Relaxed crystal structures

Cs3O (P63/mcm), relaxed in rev-vdW-DF2:
{"group": "P6_3/mcm", "cell": {"a": 8.501, "c": 7.365}, "sites": [["Cs", "6g", 0.2563, 0, 0.25], ["O", "2b", 0, 0, 0]]}

Cs2CuO2 (I4/mmm), relaxed in rev-vdW-DF2:
{"group": "I4/mmm", "cell": {"a": 4.319, "c": 13.741}, "sites": [["Cs", "4e", 0, 0, 0.3466], ["Cu", "2a", 0, 0, 0], ["O", "4e", 0, 0, 0.1265]]}

Cs5ReO6 (C2/m), relaxed in rev-vdW-DF2:
{"group": "C2/m", "cell": {"a": 6.911, "b": 11.982, "c": 6.651, "beta": 109.74}, "sites": [["Cs", "2a", 0, 0, 0], ["Cs", "4g", 0, 0.3355, 0], ["Cs", "4h", 0, 0.1671, 0.5], ["Re", "2d", 0, 0.5, 0.5], ["O", "4i", 0.3343, 0, 0.6812], ["O", "8j", 0.1716, 0.3876, 0.6755]]}

Cs4NbO4 (I-4), relaxed in rev-vdW-DF2:
{"group": "I-4", "cell": {"a": 9.774, "c": 6.297}, "sites": [["Cs", "8g", 0.1218, 0.2696, 0.473], ["Nb", "2a", 0, 0, 0], ["O", "8g", 0.0698, 0.8607, 0.1726]]}

Cs2(O2)Br (C2/m), relaxed in rev-vdW-DF2:
{"group": "C2/m", "cell": {"a": 7.981, "b": 5.082, "c": 8.209, "beta": 96.27}, "sites": [["Cs", "4i", 0.3222, 0, 0.7264], ["Br", "2a", 0, 0, 0], ["O", "4h", 0, 0.1325, 0.5]]}

Cs3ReO4 (I-42m), relaxed in rev-vdW-DF2:
{"group": "I-42m", "cell": {"a": 6.771, "c": 8.226}, "sites": [["Cs", "2a", 0, 0, 0], ["Cs", "4d", 0, 0.5, 0.25], ["Re", "2b", 0, 0, 0.5], ["O", "8i", 0.1866, 0.1866, 0.4512]]}

Cs2Rb2O (Pbam), relaxed in rev-vdW-DF2:
{"group": "Pbam", "cell": {"a": 7.956, "b": 15.915, "c": 4.412}, "sites": [["Cs", "4g", 0.2334, 0.1287, 0], ["Rb", "4h", 0.1757, 0.9217, 0.5], ["O", "2a", 0, 0, 0]]}

Cs6HgO2 (P-31m), relaxed in rev-vdW-DF2:
{"group": "P-31m", "cell": {"a": 7.637, "c": 8.466}, "sites": [["Cs", "6k", 0.3927, 0, 0.3034], ["Hg", "1a", 0, 0, 0], ["O", "2d", "1/3", "2/3", 0.5]]}

Cs4O (I41/amd), relaxed in rev-vdW-DF2:
{"group": "I4_1/amd", "origin": 2, "cell": {"a": 12.032, "c": 10.627}, "sites": [["Cs", "16h", 0, 0.0679, 0.735], ["O", "4a", 0, 0.75, 0.125]]}
